Relaxed structures from a DFT study of N on O's site next to interstitial H in Al2O3 (R-3c)

They can include metastable forms, forms that only their symmetry keeps from distorting, and reference structures, such as a clean host or a free molecule. Many lattices were held, and may come from another functional. Learned potentials proposed many of the starting structures, and made any amorphous part.

A supercell with the defect (32 Al, 1 H, 1 N and 47 O atoms), relaxed in r2SCAN:
81
Lattice="4.7596 8.2438 0 9.5191 0 0 4.7596 -2.7479 -8.6642" pbc="T T T"
Al 9.516 -0.004 -8.419
Al 14.321 0.003 -8.426
Al 11.901 4.121 -8.419
Al 16.658 4.098 -8.425
H 12.1 0.458 -8.336
O 5.693 -1.382 -7.585
O 10.419 -1.39 -7.592
O 7.868 -0.113 -7.579
N 12.62 -0.052 -7.621
O 10.251 1.489 -7.566
O 15.027 1.503 -7.586
O 8.066 2.742 -7.58
O 12.822 2.766 -7.562
O 10.248 4.01 -7.58
O 15.009 4.011 -7.582
O 12.626 5.608 -7.58
O 17.382 5.584 -7.592
Al 7.143 1.374 -6.736
Al 9.51 5.501 -6.745
Al 14.274 5.493 -6.739
Al 11.9 1.424 -6.64
Al 7.138 -1.373 -6.257
Al 11.873 -1.338 -6.285
Al 9.512 2.753 -6.258
Al 14.286 2.755 -6.258
O 4.02 -1.47 -5.44
O 8.787 -1.483 -5.412
O 6.406 0.117 -5.419
O 11.16 0.126 -5.378
O 8.594 1.378 -5.411
O 13.36 1.404 -5.375
O 6.414 2.64 -5.416
O 11.16 2.65 -5.394
O 8.789 4.242 -5.421
O 13.55 4.239 -5.411
O 10.972 5.501 -5.414
O 15.733 5.508 -5.423
Al 4.756 0.003 -4.576
Al 9.511 0.004 -4.565
Al 7.137 4.133 -4.592
Al 11.899 4.133 -4.563
Al 7.136 1.377 -4.093
Al 11.897 1.374 -4.051
Al 9.518 5.497 -4.1
Al 14.279 5.501 -4.096
O 8.057 -0.003 -3.255
O 7.867 2.867 -3.261
O 5.681 4.124 -3.256
O 7.863 5.392 -3.264
O 10.243 6.981 -3.257
O 3.304 -0.002 -3.24
O 5.49 1.261 -3.245
O 10.246 1.264 -3.24
O 12.625 2.866 -3.234
O 10.441 4.124 -3.25
O 12.629 5.383 -3.248
O 15.005 6.981 -3.242
Al 4.762 2.748 -2.405
Al 9.514 2.748 -2.408
Al 7.139 6.868 -2.402
Al 11.897 6.865 -2.412
Al 7.142 4.127 -1.964
Al 4.757 -0.004 -1.929
Al 9.524 -0.009 -1.928
Al 11.902 4.12 -1.921
O 1.656 -0.12 -1.082
O 6.408 -0.135 -1.095
O 4.033 1.484 -1.085
O 8.8 1.471 -1.11
O 6.226 2.737 -1.097
O 10.984 2.745 -1.079
O 4.04 4.006 -1.078
O 8.798 4.021 -1.111
O 6.418 5.597 -1.083
O 11.172 5.602 -1.084
O 8.598 6.867 -1.082
O 13.359 6.861 -1.085
Al 7.162 1.306 -0.255
Al 2.388 1.364 -0.238
Al 4.768 5.493 -0.237
Al 9.517 5.495 -0.239

A supercell with the defect (32 Al, 1 H, 1 N and 47 O atoms), relaxed in HSE06:
81
Lattice="4.7596 8.2438 0 9.5191 0 0 4.7596 -2.7479 -8.6642" pbc="T T T"
Al 9.517 -0.005 -8.417
Al 14.321 0.003 -8.424
Al 11.901 4.121 -8.417
Al 16.658 4.097 -8.424
H 12.096 0.455 -8.339
O 5.693 -1.382 -7.585
O 10.419 -1.39 -7.592
O 7.868 -0.113 -7.579
N 12.618 -0.051 -7.623
O 10.251 1.49 -7.567
O 15.027 1.504 -7.585
O 8.067 2.742 -7.58
O 12.823 2.766 -7.562
O 10.248 4.01 -7.58
O 15.009 4.01 -7.582
O 12.626 5.608 -7.58
O 17.382 5.584 -7.593
Al 7.144 1.374 -6.737
Al 9.51 5.502 -6.746
Al 14.275 5.492 -6.74
Al 11.9 1.425 -6.64
Al 7.138 -1.374 -6.256
Al 11.872 -1.337 -6.284
Al 9.512 2.753 -6.257
Al 14.287 2.755 -6.257
O 4.02 -1.47 -5.44
O 8.788 -1.483 -5.412
O 6.407 0.117 -5.419
O 11.16 0.126 -5.378
O 8.594 1.379 -5.411
O 13.36 1.403 -5.375
O 6.414 2.64 -5.416
O 11.161 2.65 -5.395
O 8.789 4.242 -5.421
O 13.55 4.239 -5.411
O 10.972 5.501 -5.413
O 15.733 5.508 -5.423
Al 4.756 0.002 -4.578
Al 9.511 0.005 -4.566
Al 7.136 4.134 -4.593
Al 11.899 4.133 -4.564
Al 7.136 1.378 -4.092
Al 9.518 5.497 -4.099
Al 14.279 5.502 -4.095
Al 11.897 1.374 -4.049
O 8.058 -0.003 -3.255
O 7.867 2.868 -3.26
O 5.681 4.124 -3.256
O 7.863 5.392 -3.263
O 10.243 6.981 -3.257
O 3.304 -0.003 -3.24
O 5.49 1.261 -3.245
O 10.246 1.264 -3.239
O 12.625 2.866 -3.234
O 10.441 4.124 -3.25
O 12.629 5.383 -3.248
O 15.005 6.982 -3.242
Al 4.762 2.748 -2.406
Al 9.514 2.747 -2.408
Al 7.139 6.868 -2.403
Al 11.897 6.865 -2.413
Al 7.142 4.127 -1.963
Al 4.757 -0.004 -1.929
Al 9.524 -0.009 -1.927
Al 11.902 4.12 -1.92
O 1.657 -0.12 -1.082
O 6.408 -0.136 -1.095
O 4.033 1.484 -1.085
O 8.8 1.47 -1.11
O 6.227 2.737 -1.096
O 10.983 2.745 -1.078
O 4.04 4.005 -1.078
O 8.797 4.021 -1.11
O 6.418 5.598 -1.083
O 11.172 5.602 -1.084
O 8.598 6.867 -1.082
O 13.359 6.86 -1.085
Al 7.162 1.304 -0.257
Al 2.388 1.365 -0.239
Al 4.768 5.492 -0.238
Al 9.517 5.495 -0.24

A supercell with the defect (32 Al, 1 H, 1 N and 47 O atoms), relaxed in PBEsol:
81
Lattice="4.7596 8.2438 0 9.5191 0 0 4.7596 -2.7479 -8.6642" pbc="T T T"
Al 9.517 -0.004 -8.416
Al 14.318 0.002 -8.423
H 12.088 0.462 -8.355
Al 11.901 4.12 -8.417
Al 16.658 4.097 -8.422
O 5.694 -1.382 -7.585
O 10.42 -1.392 -7.594
O 7.867 -0.114 -7.579
N 12.615 -0.051 -7.624
O 10.252 1.489 -7.566
O 15.026 1.504 -7.585
O 8.068 2.741 -7.58
O 12.823 2.765 -7.562
O 10.248 4.009 -7.58
O 15.008 4.009 -7.581
O 12.625 5.609 -7.579
O 17.381 5.585 -7.59
Al 7.144 1.374 -6.738
Al 9.51 5.501 -6.747
Al 14.274 5.492 -6.74
Al 11.901 1.422 -6.642
Al 7.138 -1.374 -6.255
Al 11.874 -1.337 -6.285
Al 9.513 2.753 -6.255
Al 14.286 2.754 -6.256
O 4.021 -1.471 -5.441
O 8.789 -1.484 -5.412
O 6.408 0.118 -5.419
O 11.161 0.126 -5.377
O 8.594 1.378 -5.411
O 13.36 1.404 -5.373
O 6.415 2.639 -5.416
O 11.16 2.649 -5.392
O 8.79 4.243 -5.421
O 13.551 4.24 -5.411
O 10.971 5.501 -5.413
O 15.733 5.509 -5.423
Al 4.756 0.002 -4.578
Al 9.511 0.004 -4.566
Al 7.136 4.133 -4.594
Al 11.899 4.133 -4.565
Al 7.137 1.378 -4.09
Al 9.518 5.498 -4.098
Al 14.28 5.502 -4.094
Al 11.897 1.374 -4.049
O 8.058 -0.003 -3.254
O 7.867 2.869 -3.261
O 5.682 4.124 -3.256
O 7.863 5.392 -3.264
O 10.242 6.983 -3.257
O 3.306 -0.003 -3.24
O 5.491 1.26 -3.244
O 10.245 1.262 -3.239
O 12.624 2.868 -3.234
O 10.442 4.125 -3.249
O 12.629 5.382 -3.248
O 15.004 6.982 -3.242
Al 4.762 2.748 -2.408
Al 9.515 2.748 -2.409
Al 7.139 6.868 -2.404
Al 11.897 6.865 -2.414
Al 7.143 4.128 -1.963
Al 4.757 -0.004 -1.927
Al 9.523 -0.009 -1.925
Al 11.903 4.12 -1.918
O 1.657 -0.122 -1.082
O 6.409 -0.138 -1.094
O 4.035 1.486 -1.086
O 8.801 1.473 -1.109
O 6.228 2.737 -1.095
O 10.983 2.745 -1.079
O 4.042 4.004 -1.078
O 8.798 4.02 -1.11
O 6.419 5.598 -1.083
O 11.172 5.603 -1.084
O 8.597 6.867 -1.081
O 13.357 6.861 -1.084
Al 7.162 1.305 -0.256
Al 2.388 1.365 -0.24
Al 4.768 5.493 -0.238
Al 9.517 5.494 -0.24

A supercell with the defect (32 Al, 1 H, 1 N and 47 O atoms), relaxed in RPBE:
81
Lattice="4.7596 8.2438 0 9.5191 0 0 4.7596 -2.7479 -8.6642" pbc="T T T"
Al 9.517 -0.004 -8.417
Al 14.319 0.002 -8.423
Al 11.901 4.12 -8.417
Al 16.658 4.097 -8.423
H 12.094 0.46 -8.343
O 5.689 -1.382 -7.585
O 10.416 -1.39 -7.594
O 7.87 -0.11 -7.579
N 12.619 -0.05 -7.621
O 10.253 1.486 -7.566
O 15.027 1.5 -7.585
O 8.064 2.741 -7.58
O 12.819 2.765 -7.562
O 10.25 4.012 -7.58
O 15.01 4.013 -7.581
O 12.627 5.605 -7.58
O 17.383 5.582 -7.591
Al 7.144 1.373 -6.738
Al 9.51 5.501 -6.747
Al 14.275 5.492 -6.74
Al 11.901 1.422 -6.642
Al 7.138 -1.374 -6.256
Al 11.874 -1.337 -6.286
Al 9.512 2.753 -6.256
Al 14.287 2.754 -6.256
O 4.019 -1.467 -5.441
O 8.786 -1.481 -5.412
O 6.405 0.114 -5.419
O 11.159 0.122 -5.378
O 8.598 1.378 -5.411
O 13.364 1.404 -5.374
O 6.413 2.642 -5.416
O 11.158 2.652 -5.392
O 8.788 4.239 -5.421
O 13.549 4.236 -5.411
O 10.975 5.501 -5.414
O 15.737 5.509 -5.424
Al 4.756 0.002 -4.578
Al 9.511 0.004 -4.566
Al 7.136 4.134 -4.594
Al 11.899 4.134 -4.565
Al 7.137 1.378 -4.091
Al 9.518 5.498 -4.098
Al 14.28 5.502 -4.095
Al 11.897 1.374 -4.049
O 8.054 -0.003 -3.254
O 7.87 2.865 -3.261
O 5.678 4.124 -3.256
O 7.865 5.395 -3.264
O 10.244 6.979 -3.257
O 3.301 -0.003 -3.24
O 5.492 1.263 -3.245
O 10.247 1.266 -3.239
O 12.627 2.865 -3.235
O 10.438 4.125 -3.249
O 12.631 5.386 -3.248
O 15.006 6.979 -3.242
Al 4.762 2.748 -2.408
Al 9.515 2.748 -2.409
Al 7.139 6.868 -2.404
Al 11.897 6.865 -2.414
Al 7.143 4.127 -1.962
Al 4.757 -0.004 -1.927
Al 9.523 -0.009 -1.925
Al 11.903 4.12 -1.919
O 1.655 -0.118 -1.082
O 6.406 -0.134 -1.094
O 4.032 1.482 -1.086
O 8.798 1.47 -1.108
O 6.23 2.735 -1.097
O 10.987 2.745 -1.079
O 4.039 4.008 -1.078
O 8.796 4.024 -1.11
O 6.417 5.594 -1.083
O 11.17 5.6 -1.084
O 8.601 6.867 -1.082
O 13.362 6.861 -1.085
Al 7.161 1.306 -0.256
Al 2.388 1.365 -0.24
Al 4.768 5.493 -0.238
Al 9.517 5.495 -0.24
